Relaxed structures from a DFT study of W substituting for Al at the Σ3 (112)[1-10] symmetric tilt grain boundary in CsCl-type RhAl

They can include metastable forms and reference structures, such as a clean host or a free molecule. Learned potentials proposed many of the starting structures, and made any amorphous part.

A slab (Al95Rh96W), relaxed in r2SCAN with the first 24 atoms held:
192
Lattice="8.4246 5.159 0 -8.4246 5.159 0 0 0 41.01" pbc="T T F"
Rh -4.213 4.344 18.525
Rh 0 4.344 18.525
Rh 4.213 4.344 18.525
Rh 0 9.503 18.525
Al 0 1.785 18.557
Al -4.212 6.944 18.557
Al 0 6.944 18.557
Al 4.212 6.944 18.557
Rh -2.107 2.648 19.896
Rh 2.106 2.648 19.896
Al -6.319 5.22 19.896
Al -2.106 5.22 19.896
Al 2.106 5.22 19.896
Al 6.318 5.22 19.896
Rh -2.106 7.807 19.896
Rh 2.106 7.807 19.896
Al 0 1.784 21.236
Al -4.212 6.943 21.236
Al 0 6.943 21.236
Al 4.212 6.943 21.236
Rh -4.213 4.344 21.27
Rh 0 4.344 21.27
Rh 4.213 4.344 21.27
Rh 0 9.503 21.27
Al -4.22 3.427 6.514
Al -0.007 3.427 6.514
Al 4.205 3.427 6.514
Al -0.007 8.586 6.514
Rh -0.008 0.837 6.588
Rh -4.22 5.996 6.588
Rh -0.008 5.996 6.588
Rh 4.205 5.996 6.588
Al -2.114 1.679 7.527
Al 2.098 1.679 7.527
Al -2.114 6.838 7.527
Al 2.098 6.838 7.527
Rh -6.326 4.235 7.652
Rh -2.114 4.235 7.652
Rh 2.099 4.235 7.652
Rh 6.311 4.235 7.652
Rh -0.009 2.572 8.916
Al -4.221 5.157 8.859
Al -0.009 5.157 8.859
Al 4.203 5.157 8.858
Al 8.416 5.157 8.859
Rh -4.222 7.731 8.916
Rh -0.009 7.731 8.916
Rh 4.203 7.731 8.916
Al -2.115 3.444 10.039
Al 2.097 3.444 10.039
Al -2.115 8.603 10.039
Al 2.097 8.603 10.039
Rh -6.327 6.027 10.102
Rh -2.115 6.027 10.102
Rh 2.097 6.027 10.102
Rh 6.31 6.027 10.102
Al -0.008 1.725 11.295
Rh -4.22 4.304 11.305
Rh -0.008 4.304 11.305
Rh 4.204 4.304 11.305
Al -4.22 6.884 11.295
Al -0.008 6.884 11.295
Al 4.205 6.884 11.295
Rh -0.008 9.463 11.305
Rh -2.113 2.603 12.523
Rh 2.099 2.603 12.522
Al -6.325 5.174 12.502
Al -2.113 5.174 12.501
Al 2.099 5.174 12.501
Al 6.312 5.174 12.501
Rh -2.113 7.761 12.523
Rh 2.099 7.761 12.523
Rh -0.006 0.876 13.722
Al -4.218 3.463 13.721
Al -0.006 3.463 13.721
Al 4.207 3.463 13.721
Rh -4.218 6.035 13.722
Rh -0.006 6.035 13.722
Rh 4.207 6.035 13.722
Al -0.006 8.622 13.721
Al -2.11 1.744 14.948
Al 2.102 1.744 14.948
Rh -6.323 4.33 14.946
Rh -2.11 4.33 14.946
Rh 2.102 4.33 14.946
Rh 6.314 4.33 14.946
Al -2.11 6.903 14.948
Al 2.102 6.903 14.948
Rh -4.215 2.607 16.123
Rh -0.003 2.607 16.123
Rh 4.209 2.607 16.123
Rh -0.003 7.766 16.123
Al -0.003 0.034 16.169
Al -4.215 5.193 16.169
Al -0.003 5.193 16.169
Al 4.209 5.193 16.169
Al -2.107 3.476 17.413
Al 2.105 3.476 17.414
Rh -6.32 6.069 17.387
Rh -2.108 6.069 17.387
Rh 2.104 6.069 17.387
Rh 6.317 6.069 17.387
Al -2.107 8.635 17.413
Al 2.105 8.635 17.414
Al -2.107 3.476 22.376
Al 2.106 3.476 22.377
Rh -6.32 6.07 22.406
Rh -2.107 6.07 22.405
Rh 2.105 6.069 22.407
Rh 6.317 6.069 22.407
Al -2.107 8.635 22.377
Al 2.105 8.635 22.377
Al -0.002 0.035 23.626
Al -4.215 5.194 23.624
Al -0.002 5.194 23.624
Al 4.21 5.194 23.625
Rh -4.214 2.608 23.671
Rh -0.002 2.608 23.671
Rh 4.21 2.609 23.672
Rh -0.002 7.768 23.672
Al -2.11 1.744 24.84
Al 2.103 1.744 24.84
Rh -2.11 4.329 24.85
Al -2.11 6.904 24.838
Al 2.103 6.903 24.84
Rh -6.322 4.328 24.854
Rh 2.103 4.328 24.853
Rh 6.315 4.328 24.854
Rh -0.005 0.882 26.075
Al -4.217 3.465 26.072
Al -0.004 3.465 26.072
Al 4.207 3.467 26.076
Rh -4.217 6.042 26.073
Rh -0.005 6.042 26.073
Rh 4.208 6.041 26.075
Al -0.004 8.626 26.076
Rh -2.112 2.597 27.282
Rh 2.101 2.596 27.284
Al -6.323 5.178 27.281
Al -2.112 5.175 27.271
Al 2.099 5.178 27.281
Al 6.313 5.178 27.282
Rh -2.112 7.755 27.283
Rh 2.1 7.755 27.284
Al -0.009 1.734 28.512
Rh -4.217 4.32 28.488
Rh -0.009 4.32 28.488
Rh 4.201 4.321 28.496
Al -4.219 6.893 28.513
Al -0.007 6.893 28.511
Al 4.207 6.893 28.512
Rh -0.002 9.479 28.497
Al -2.114 3.442 29.715
Al 2.088 3.447 29.712
Rh -6.323 6.027 29.711
Rh -2.114 6.018 29.711
Rh 2.095 6.027 29.71
Rh 6.311 6.021 29.711
Al -2.114 8.605 29.707
Al 2.109 8.606 29.712
Rh -4.216 2.584 30.916
Rh -0.015 2.584 30.916
Rh 4.218 2.588 30.927
Rh -0.025 7.745 30.925
Al -0.004 0.004 30.973
Al -4.233 5.148 30.966
Al 0.004 5.147 30.965
Al 4.197 5.163 30.973
Rh -6.336 4.274 32.106
Rh -2.116 4.283 32.12
Rh 2.104 4.273 32.105
Rh 6.307 4.281 32.115
Al -2.115 1.717 32.157
Al 2.089 1.706 32.155
Al 2.103 6.865 32.153
W -2.115 6.865 32.284
Rh -0.019 0.783 33.359
Rh -4.243 5.907 33.371
Rh 0.013 5.904 33.369
Rh 4.211 5.943 33.359
Al -4.231 3.367 33.524
Al -0.001 3.367 33.528
Al 4.192 3.398 33.544
Al 0.001 8.556 33.542
Rh -2.117 2.54 34.441
Rh 2.103 2.504 34.432
Rh 2.091 7.663 34.431
Al -6.388 5.094 34.531
Al 2.158 5.093 34.532
Al 6.307 5.175 34.511
Rh -2.116 7.661 34.514
Al -2.115 5.072 34.583

A slab (Al95Rh96W), relaxed in r2SCAN with the first 24 atoms held:
192
Lattice="8.4246 5.159 0 -8.4246 5.159 0 0 0 41.01" pbc="T T F"
Rh -4.213 4.344 18.525
Rh 0 4.344 18.525
Rh 4.213 4.344 18.525
Rh 0 9.503 18.525
Al 0 1.785 18.557
Al -4.212 6.944 18.557
Al 0 6.944 18.557
Al 4.212 6.944 18.557
Rh -2.107 2.648 19.896
Rh 2.106 2.648 19.896
Al -6.319 5.22 19.896
Al -2.106 5.22 19.896
Al 2.106 5.22 19.896
Al 6.318 5.22 19.896
Rh -2.106 7.807 19.896
Rh 2.106 7.807 19.896
Al 0 1.784 21.236
Al -4.212 6.943 21.236
Al 0 6.943 21.236
Al 4.212 6.943 21.236
Rh -4.213 4.344 21.27
Rh 0 4.344 21.27
Rh 4.213 4.344 21.27
Rh 0 9.503 21.27
Al -4.218 3.421 6.513
Al -0.005 3.421 6.513
Al 4.207 3.421 6.513
Al -0.005 8.579 6.513
Rh -0.005 0.831 6.587
Rh -4.218 5.99 6.587
Rh -0.005 5.99 6.587
Rh 4.207 5.99 6.587
Al -2.112 1.673 7.526
Al 2.1 1.673 7.526
Al -2.112 6.832 7.526
Al 2.1 6.832 7.526
Rh -6.324 4.229 7.651
Rh -2.111 4.229 7.651
Rh 2.101 4.229 7.651
Rh 6.313 4.229 7.651
Rh -0.007 2.566 8.915
Al -4.219 5.152 8.858
Al -0.007 5.152 8.858
Al 4.205 5.152 8.858
Rh -4.219 7.725 8.915
Rh -0.007 7.725 8.915
Rh 4.205 7.725 8.915
Al -0.007 10.311 8.858
Al -2.113 3.438 10.038
Al 2.099 3.438 10.038
Al -2.113 8.597 10.038
Al 2.099 8.597 10.038
Rh -6.325 6.021 10.101
Rh -2.113 6.021 10.101
Rh 2.099 6.021 10.101
Rh 6.312 6.021 10.101
Al -0.006 1.72 11.295
Rh -4.218 4.299 11.304
Rh -0.006 4.299 11.304
Rh 4.206 4.299 11.304
Al -4.218 6.879 11.295
Al -0.006 6.879 11.295
Al 4.206 6.879 11.295
Rh -0.006 9.458 11.304
Rh -2.112 2.598 12.522
Rh 2.101 2.598 12.522
Al -6.324 5.17 12.501
Al -2.111 5.17 12.501
Al 2.101 5.17 12.501
Al 6.313 5.17 12.501
Rh -2.112 7.757 12.522
Rh 2.1 7.757 12.522
Rh -0.004 0.873 13.721
Al -4.217 3.46 13.721
Al -0.004 3.46 13.721
Al 4.208 3.46 13.721
Rh -4.217 6.032 13.721
Rh -0.004 6.032 13.721
Rh 4.208 6.032 13.721
Al -0.004 8.619 13.721
Al -2.109 1.742 14.948
Al 2.103 1.742 14.948
Rh -6.322 4.328 14.945
Rh -2.109 4.328 14.945
Rh 2.103 4.328 14.945
Rh 6.315 4.328 14.945
Al -2.109 6.901 14.948
Al 2.103 6.901 14.948
Rh -4.214 2.606 16.123
Rh -0.002 2.606 16.123
Rh 4.21 2.606 16.123
Rh -0.002 7.764 16.123
Al -0.002 0.032 16.169
Al -4.215 5.191 16.169
Al -0.002 5.191 16.169
Al 4.21 5.191 16.169
Al -2.107 3.475 17.413
Al 2.105 3.475 17.413
Rh -6.32 6.068 17.387
Rh -2.107 6.068 17.387
Rh 2.105 6.068 17.387
Rh 6.317 6.068 17.387
Al -2.107 8.634 17.413
Al 2.105 8.634 17.413
Al -2.107 3.475 22.377
Al 2.105 3.475 22.377
Rh -6.32 6.068 22.407
Rh -2.107 6.068 22.406
Rh 2.105 6.068 22.407
Rh 6.317 6.069 22.406
Al -2.107 8.634 22.376
Al 2.106 8.634 22.377
Al -0.002 0.033 23.625
Al -4.214 5.191 23.625
Al -0.002 5.191 23.625
Al 4.21 5.192 23.625
Rh -4.214 2.606 23.673
Rh -0.002 2.606 23.673
Rh 4.209 2.607 23.671
Rh -0.001 7.766 23.671
Al -2.109 1.741 24.842
Al 2.103 1.74 24.842
Rh 6.315 4.326 24.849
Al -2.109 6.899 24.835
Al 2.103 6.899 24.841
Rh -6.321 4.324 24.853
Rh -2.109 4.323 24.852
Rh 2.103 4.324 24.853
Rh -0.004 0.878 26.074
Al -4.216 3.461 26.077
Al -0.004 3.461 26.077
Al 4.207 3.462 26.073
Rh -4.217 6.035 26.072
Rh -0.004 6.036 26.072
Rh 4.207 6.037 26.075
Al -0.003 8.621 26.073
Rh -2.111 2.59 27.288
Rh 2.101 2.591 27.286
Al -6.322 5.172 27.282
Al -2.111 5.169 27.277
Al 2.098 5.172 27.282
Al 6.313 5.174 27.279
Rh 2.101 7.75 27.285
Rh -2.111 7.751 27.269
Al -0.005 1.728 28.516
Rh -4.219 4.312 28.496
Rh -0.006 4.312 28.495
Rh 4.205 4.316 28.489
Al -4.218 6.886 28.51
Al -0.007 6.886 28.51
Al 4.205 6.887 28.516
Rh -0.005 9.474 28.489
Al -2.113 3.434 29.721
Al 2.101 3.436 29.717
Rh -6.32 6.015 29.713
Rh -2.113 6.013 29.693
Rh 2.093 6.015 29.712
Rh 6.312 6.007 29.715
Al -2.113 8.586 29.678
Al 2.096 8.595 29.718
Rh 0.001 2.574 30.926
Rh 4.223 2.588 30.912
Rh -0.027 7.747 30.912
Rh 4.195 7.732 30.925
Al -4.218 5.152 30.978
Al -0.011 5.152 30.978
Al 4.197 5.157 30.966
Al -0.001 10.316 30.966
Al -2.115 1.728 32.144
Al 2.126 1.708 32.144
Rh -6.337 4.282 32.108
Rh -2.115 4.271 32.11
Rh 2.106 4.281 32.109
Rh 6.31 4.272 32.124
Al -2.115 6.836 32.133
Al 2.068 6.868 32.143
Rh -0.057 0.75 33.407
Rh -4.205 5.93 33.368
Rh -0.026 5.929 33.368
Rh 4.25 5.908 33.407
Al 4.152 3.341 33.535
Al -4.199 3.391 33.498
Al -0.032 3.39 33.502
Al 0.045 8.501 33.535
Rh 2.042 2.497 34.423
Rh -2.113 7.718 34.427
Rh 2.153 7.656 34.423
Rh -2.118 2.458 34.478
Al -6.312 5.103 34.507
Al -2.114 5.104 34.544
Al 2.08 5.102 34.507
W 6.308 5.056 34.505
